Relaxed structures: P-3m1 La2O2Se(0001) on Pm-3m BaSnO3(100)

6 cells of La2O2Se(0001) on 5 of BaSnO3(100), with [11-20] along [010]; the film is strained by +1.2% and −2.6% in the plane and +0.8% along its normal. The learned potential PET-MAD placed the film on the substrate, for up to three pairs of terminations. DFT then relaxed up to 6 Å on each side of the interface, with the rest of the substrate held and the rest of the film rigid, and the same atoms of each slab alone.

The interface (25 Ba, 36 La, 111 O, 18 Se and 25 Sn atoms), relaxed in r2SCAN+rVV10:
215
Lattice="4.1233 0 0 0 20.6164 0 0 0 53.76" pbc="T T F"
O 2.059 2.06 6.669
O 2.059 6.183 6.669
O 2.059 10.307 6.669
O 2.059 14.43 6.669
O 2.059 18.553 6.669
Ba 0.001 -0.001 6.793
Ba 0.001 4.122 6.793
Ba 0.001 8.245 6.793
Ba 0.001 12.369 6.793
Ba 0.001 16.492 6.793
O 2.062 -0.002 8.729
O 0 2.06 8.729
Sn 2.061 2.059 8.708
O 2.062 4.122 8.729
O 0 6.183 8.729
Sn 2.061 6.183 8.708
O 2.062 8.245 8.729
O 0 10.307 8.729
Sn 2.061 10.306 8.708
O 2.062 12.368 8.729
O 0 14.43 8.729
Sn 2.061 14.429 8.708
O 2.062 16.491 8.729
O 0 18.553 8.729
Sn 2.061 18.552 8.708
O 2.061 2.062 10.778
Ba 4.121 4.12 10.807
O 2.061 6.185 10.778
Ba 4.121 8.244 10.807
O 2.061 10.309 10.778
Ba 4.121 12.367 10.807
O 2.061 14.432 10.778
Ba 4.121 16.49 10.807
O 2.061 18.555 10.778
Ba 4.121 20.614 10.807
O 2.062 0 12.842
O 0 2.062 12.842
Sn 2.062 2.062 12.842
O 2.062 4.123 12.842
O 0 6.185 12.842
Sn 2.062 6.185 12.842
O 2.062 8.246 12.842
O 0 10.308 12.842
Sn 2.062 10.308 12.842
O 2.062 12.37 12.842
O 0 14.431 12.842
Sn 2.062 14.431 12.842
O 2.062 16.493 12.842
O 0 18.555 12.842
Sn 2.062 18.555 12.842
Ba 0 0 14.903
O 2.062 2.062 14.903
Ba 0 4.123 14.903
O 2.062 6.185 14.903
Ba 0 8.246 14.903
O 2.062 10.308 14.903
Ba 0 12.37 14.903
O 2.062 14.431 14.903
Ba 0 16.493 14.903
O 2.062 18.555 14.903
O 2.062 0 16.965
O 0 2.062 16.965
Sn 2.062 2.062 16.965
O 2.062 4.123 16.965
O 0 6.185 16.965
Sn 2.062 6.185 16.965
O 2.062 8.246 16.965
O 0 10.308 16.965
Sn 2.062 10.308 16.965
O 2.062 12.37 16.965
O 0 14.431 16.965
Sn 2.062 14.431 16.965
O 2.062 16.493 16.965
O 0 18.555 16.965
Sn 2.062 18.555 16.965
Ba 0 0 19.027
O 2.062 2.062 19.027
Ba 0 4.123 19.027
O 2.062 6.185 19.027
Ba 0 8.246 19.027
O 2.062 10.308 19.027
Ba 0 12.37 19.027
O 2.062 14.431 19.027
Ba 0 16.493 19.027
O 2.062 18.555 19.027
O 2.065 16.469 21.019
O 0.016 2.062 21.07
Sn 2.078 2.087 21.086
O 2.077 4.144 21.074
O 0.018 6.205 21.138
Sn 2.079 6.185 21.118
O 2.05 8.251 21.124
Sn 2.017 10.311 21.081
O 4.076 10.32 21.081
O 2.038 12.384 21.088
O 0.001 14.425 21.115
Sn 2.061 14.432 21.076
O 0.009 18.529 21.066
Sn 2.071 18.533 21.059
O 2.074 20.606 21.095
Ba 0.018 -0.001 23.065
O 2.096 2.16 23.129
O 1.899 10.402 23.123
Ba 4.045 12.406 23.149
Ba 0.028 16.461 23.134
O 2.08 18.302 23.083
O 2.14 6.186 23.222
Ba 4.088 8.243 23.211
O 2.1 14.498 23.163
Ba 0.066 4.138 23.29
O 2.07 20.531 24.808
Sn 1.769 10.399 25.146
Sn 2.086 18.517 25.089
Sn 2.104 1.981 25.168
O 2.038 8.358 25.186
Sn 2.147 14.458 25.218
O 0.021 18.65 25.163
O 0.048 1.756 25.267
O 2.211 4.069 25.303
Sn 2.197 6.223 25.29
O 3.834 10.375 25.274
O 1.892 12.42 25.262
O 0.074 14.363 25.287
O 0.144 6.217 25.362
O 2.136 16.486 25.464
O 2.149 1.141 27.08
O 2.058 18.763 27.094
La 0.121 20.376 27.055
O 1.406 10.456 27.222
O 2.444 6.782 27.29
O 2.326 14.281 27.275
La 3.219 9.221 27.617
La 0.494 12.911 27.59
O 0.472 3.881 27.847
La 2.485 16.633 28.026
La 0.419 6.011 28.15
La 2.536 2.947 28.375
Se 2.719 11.901 29.847
Se 0.49 15.351 29.807
Se 0.741 8.485 29.983
Se 2.733 18.783 30.049
Se 0.506 1.486 30.062
Se 2.573 5.151 30.264
La 0.6 10.794 32.048
La 2.634 0.449 32.089
La 0.567 3.889 32.146
La 2.674 7.375 32.141
La 2.647 14.234 32.087
La 0.601 17.699 32.063
O 2.652 2.798 32.734
O 0.59 6.234 32.734
O 2.652 9.67 32.734
O 0.59 13.106 32.734
O 2.652 16.542 32.734
O 0.59 19.978 32.734
O 2.649 0.466 34.514
O 0.587 3.902 34.514
O 2.649 7.338 34.514
O 0.587 10.775 34.514
O 2.649 14.211 34.514
O 0.587 17.647 34.514
La 2.651 2.78 35.151
La 0.59 6.216 35.151
La 2.651 9.652 35.151
La 0.59 13.088 35.151
La 2.651 16.524 35.151
La 0.59 19.96 35.151
Se 0.589 1.632 37.226
Se 2.651 5.069 37.226
Se 0.589 8.505 37.226
Se 2.651 11.941 37.226
Se 0.589 15.377 37.226
Se 2.651 18.813 37.226
La 2.651 0.484 39.303
La 0.59 3.92 39.303
La 2.651 7.356 39.303
La 0.59 10.792 39.303
La 2.651 14.228 39.303
La 0.59 17.664 39.303
O 2.652 2.798 39.94
O 0.59 6.234 39.94
O 2.652 9.67 39.94
O 0.59 13.106 39.94
O 2.652 16.542 39.94
O 0.59 19.978 39.94
O 2.649 0.466 41.72
O 0.587 3.902 41.72
O 2.649 7.338 41.72
O 0.587 10.775 41.72
O 2.649 14.211 41.72
O 0.587 17.647 41.72
La 2.651 2.78 42.356
La 0.59 6.216 42.356
La 2.651 9.652 42.356
La 0.59 13.088 42.356
La 2.651 16.524 42.356
La 0.59 19.96 42.356
Se 0.588 1.648 44.441
Se 2.65 5.084 44.441
Se 0.588 8.52 44.441
Se 2.65 11.956 44.441
Se 0.588 15.393 44.441
Se 2.65 18.829 44.441
La 2.652 0.517 46.531
La 0.59 3.953 46.531
La 2.652 7.389 46.531
La 0.59 10.825 46.531
La 2.652 14.262 46.531
La 0.59 17.698 46.531
O 2.655 2.804 47.089
O 0.593 6.24 47.089
O 2.655 9.676 47.089
O 0.593 13.112 47.089
O 2.655 16.548 47.089
O 0.593 19.984 47.089

The strained slab of P-3m1 La2O2Se(0001) alone (36 La, 36 O and 18 Se atoms), relaxed in r2SCAN+rVV10:
90
Lattice="4.1233 0 0 0 20.6164 0 0 0 33.6" pbc="T T F"
O 2.636 0.471 6.958
O 0.574 3.908 6.958
O 2.636 7.344 6.958
O 0.576 10.78 6.958
O 2.635 14.216 6.958
O 0.574 17.652 6.958
La 2.635 2.766 7.526
La 0.573 6.202 7.526
La 2.636 9.638 7.526
La 0.575 13.074 7.526
La 2.635 16.51 7.526
La 0.573 19.946 7.526
Se 0.575 1.631 9.594
Se 2.637 5.067 9.594
Se 0.575 8.503 9.594
Se 2.637 11.939 9.594
Se 0.575 15.376 9.594
Se 2.636 18.811 9.594
La 2.637 0.497 11.665
La 0.575 3.934 11.665
La 2.637 7.37 11.665
La 0.576 10.806 11.665
La 2.637 14.242 11.665
La 0.575 17.678 11.665
O 2.639 2.813 12.304
O 0.577 6.25 12.304
O 2.639 9.686 12.304
O 0.577 13.122 12.304
O 2.639 16.558 12.304
O 0.577 19.994 12.304
O 2.636 0.482 14.084
O 0.574 3.918 14.084
O 2.636 7.354 14.084
O 0.574 10.79 14.084
O 2.636 14.227 14.084
O 0.574 17.663 14.084
La 2.638 2.796 14.72
La 0.576 6.232 14.72
La 2.638 9.668 14.72
La 0.576 13.104 14.72
La 2.638 16.54 14.72
La 0.576 19.976 14.72
Se 0.576 1.648 16.796
Se 2.638 5.084 16.796
Se 0.576 8.52 16.796
Se 2.638 11.956 16.796
Se 0.576 15.393 16.796
Se 2.638 18.829 16.796
La 2.638 0.5 18.873
La 0.577 3.936 18.873
La 2.638 7.372 18.873
La 0.577 10.808 18.873
La 2.638 14.244 18.873
La 0.577 17.68 18.873
O 2.639 2.813 19.51
O 0.577 6.25 19.51
O 2.639 9.686 19.51
O 0.577 13.122 19.51
O 2.639 16.558 19.51
O 0.577 19.994 19.51
O 2.636 0.482 21.289
O 0.574 3.918 21.289
O 2.636 7.354 21.289
O 0.574 10.79 21.289
O 2.636 14.227 21.289
O 0.574 17.663 21.289
La 2.638 2.796 21.926
La 0.576 6.232 21.926
La 2.638 9.668 21.926
La 0.576 13.104 21.926
La 2.638 16.54 21.926
La 0.576 19.976 21.926
Se 0.575 1.664 24.011
Se 2.637 5.1 24.011
Se 0.575 8.536 24.011
Se 2.637 11.972 24.011
Se 0.575 15.409 24.011
Se 2.637 18.845 24.011
La 2.639 0.533 26.101
La 0.577 3.969 26.101
La 2.639 7.405 26.101
La 0.577 10.841 26.101
La 2.639 14.277 26.101
La 0.577 17.714 26.101
O 2.642 2.82 26.659
O 0.58 6.256 26.659
O 2.642 9.692 26.659
O 0.58 13.128 26.659
O 2.642 16.564 26.659
O 0.58 20 26.659

The interface (25 Ba, 36 La, 111 O, 18 Se and 25 Sn atoms), relaxed in r2SCAN+rVV10:
215
Lattice="4.1233 0 0 0 20.6164 0 0 0 53.76" pbc="T T F"
O 2.064 -0.002 6.587
Sn 2.06 2.06 6.605
O 4.122 2.059 6.587
O 2.064 4.122 6.587
Sn 2.06 6.184 6.605
O 4.122 6.182 6.587
O 2.064 8.245 6.587
Sn 2.06 10.307 6.605
O 4.122 10.306 6.587
O 2.064 12.368 6.587
Sn 2.06 14.43 6.605
O 4.122 14.429 6.587
O 2.064 16.491 6.587
Sn 2.06 18.553 6.605
O 4.122 18.552 6.587
O 2.062 2.061 8.631
Ba 4.122 4.12 8.578
O 2.062 6.184 8.631
Ba 4.122 8.243 8.578
O 2.062 10.307 8.631
Ba 4.122 12.366 8.578
O 2.062 14.43 8.631
Ba 4.122 16.49 8.578
O 2.062 18.554 8.631
Ba 4.122 20.613 8.578
O 2.064 -0.002 10.688
O 0.001 2.061 10.687
Sn 2.062 2.06 10.693
O 2.064 4.122 10.688
O 0.001 6.184 10.687
Sn 2.062 6.183 10.693
O 2.064 8.245 10.688
O 0.001 10.308 10.687
Sn 2.062 10.306 10.693
O 2.064 12.368 10.688
O 0.001 14.431 10.687
Sn 2.062 14.43 10.693
O 2.064 16.491 10.688
O 0.001 18.554 10.687
Sn 2.062 18.553 10.693
Ba 0 0 12.748
O 2.062 2.062 12.748
Ba 0 4.123 12.748
O 2.062 6.185 12.748
Ba 0 8.246 12.748
O 2.062 10.308 12.748
Ba 0 12.37 12.748
O 2.062 14.431 12.748
Ba 0 16.493 12.748
O 2.062 18.555 12.748
O 2.062 0 14.809
O 0 2.062 14.809
Sn 2.062 2.062 14.809
O 2.062 4.123 14.809
O 0 6.185 14.809
Sn 2.062 6.185 14.809
O 2.062 8.246 14.809
O 0 10.308 14.809
Sn 2.062 10.308 14.809
O 2.062 12.37 14.809
O 0 14.431 14.809
Sn 2.062 14.431 14.809
O 2.062 16.493 14.809
O 0 18.555 14.809
Sn 2.062 18.555 14.809
Ba 0 0 16.871
O 2.062 2.062 16.871
Ba 0 4.123 16.871
O 2.062 6.185 16.871
Ba 0 8.246 16.871
O 2.062 10.308 16.871
Ba 0 12.37 16.871
O 2.062 14.431 16.871
Ba 0 16.493 16.871
O 2.062 18.555 16.871
O 2.062 0 18.933
O 0 2.062 18.933
Sn 2.062 2.062 18.933
O 2.062 4.123 18.933
O 0 6.185 18.933
Sn 2.062 6.185 18.933
O 2.062 8.246 18.933
O 0 10.308 18.933
Sn 2.062 10.308 18.933
O 2.062 12.37 18.933
O 0 14.431 18.933
Sn 2.062 14.431 18.933
O 2.062 16.493 18.933
O 0 18.555 18.933
Sn 2.062 18.555 18.933
Ba 4.12 12.367 20.95
O 2.046 2.042 20.99
Ba 4.113 4.119 20.975
O 2.06 6.2 20.986
Ba 0.006 8.252 20.963
O 2.073 10.308 20.993
O 2.046 14.434 20.983
Ba 0.003 16.502 20.962
O 2.084 18.554 21.005
Ba 0.003 20.608 20.982
O 4.095 2.054 22.992
O 2.051 4.133 23.03
O 4.12 6.191 23.005
O 2.069 8.278 23.031
O 0.022 10.306 23.048
O 2.056 12.371 22.976
O 4.095 14.439 23.002
O 2.076 16.477 23.013
Sn 2.04 2.058 23.062
Sn 2.058 6.196 23.054
Sn 2.079 10.323 23.079
Sn 2.039 14.424 23.05
Sn 2.096 18.535 23.104
O 0.042 18.557 23.06
O 2.063 20.585 23.092
Ba 4.004 8.239 24.928
Ba 0.065 12.388 24.889
Ba 4.107 16.436 24.917
Ba 4.076 0.017 24.987
Ba 0.109 4.149 24.968
O 1.95 2.062 25.083
O 2.054 6.246 25.088
O 1.931 14.385 25.119
O 2.166 10.402 25.177
O 2.242 18.426 25.187
O 0.741 12.151 27.444
O 3.248 15.786 27.437
O 3.112 8.495 27.523
O 0.625 19.291 27.49
O 0.796 5.083 27.647
O 3.15 1.863 27.748
La 2.781 10.882 27.878
La 2.789 18.071 27.893
La 1.119 14.501 27.962
La 1.028 7.401 28.173
La 0.994 0.805 28.318
La 2.916 4.077 28.322
Se 0.904 9.839 30.094
Se 3.007 13.291 30.067
Se 0.937 16.783 30.096
Se 3.013 6.422 30.244
Se 2.991 20.169 30.236
Se 0.911 3.023 30.332
La 2.988 8.757 32.247
La 0.932 12.189 32.216
La 2.993 15.618 32.204
La 0.931 19.026 32.25
La 2.987 1.847 32.293
La 0.933 5.307 32.298
O 0.931 0.747 32.888
O 2.992 4.183 32.888
O 0.931 7.619 32.888
O 2.992 11.055 32.888
O 0.931 14.491 32.888
O 2.992 17.927 32.888
O 2.989 1.852 34.668
O 0.928 5.288 34.668
O 2.989 8.724 34.668
O 0.928 12.16 34.668
O 2.989 15.596 34.668
O 0.928 19.032 34.668
La 0.93 0.729 35.305
La 2.992 4.165 35.305
La 0.93 7.601 35.305
La 2.992 11.037 35.305
La 0.93 14.473 35.305
La 2.992 17.909 35.305
Se 0.93 3.018 37.38
Se 2.991 6.454 37.38
Se 0.93 9.89 37.38
Se 2.991 13.326 37.38
Se 0.93 16.762 37.38
Se 2.991 20.198 37.38
La 2.992 1.869 39.457
La 0.93 5.306 39.457
La 2.992 8.742 39.457
La 0.93 12.178 39.457
La 2.992 15.614 39.457
La 0.93 19.05 39.457
O 0.931 0.747 40.094
O 2.992 4.183 40.094
O 0.931 7.619 40.094
O 2.992 11.055 40.094
O 0.931 14.491 40.094
O 2.992 17.927 40.094
O 2.989 1.852 41.874
O 0.928 5.288 41.874
O 2.989 8.724 41.874
O 0.928 12.16 41.874
O 2.989 15.596 41.874
O 0.928 19.032 41.874
La 0.93 0.729 42.511
La 2.992 4.165 42.511
La 0.93 7.601 42.511
La 2.992 11.037 42.511
La 0.93 14.473 42.511
La 2.992 17.909 42.511
Se 0.929 3.034 44.595
Se 2.991 6.47 44.595
Se 0.929 9.906 44.595
Se 2.991 13.342 44.595
Se 0.929 16.778 44.595
Se 2.991 20.214 44.595
La 2.992 1.903 46.685
La 0.93 5.339 46.685
La 2.992 8.775 46.685
La 0.93 12.211 46.685
La 2.992 15.647 46.685
La 0.93 19.083 46.685
O 0.933 0.753 47.243
O 2.995 4.189 47.243
O 0.933 7.625 47.243
O 2.995 11.061 47.243
O 0.933 14.497 47.243
O 2.995 17.933 47.243
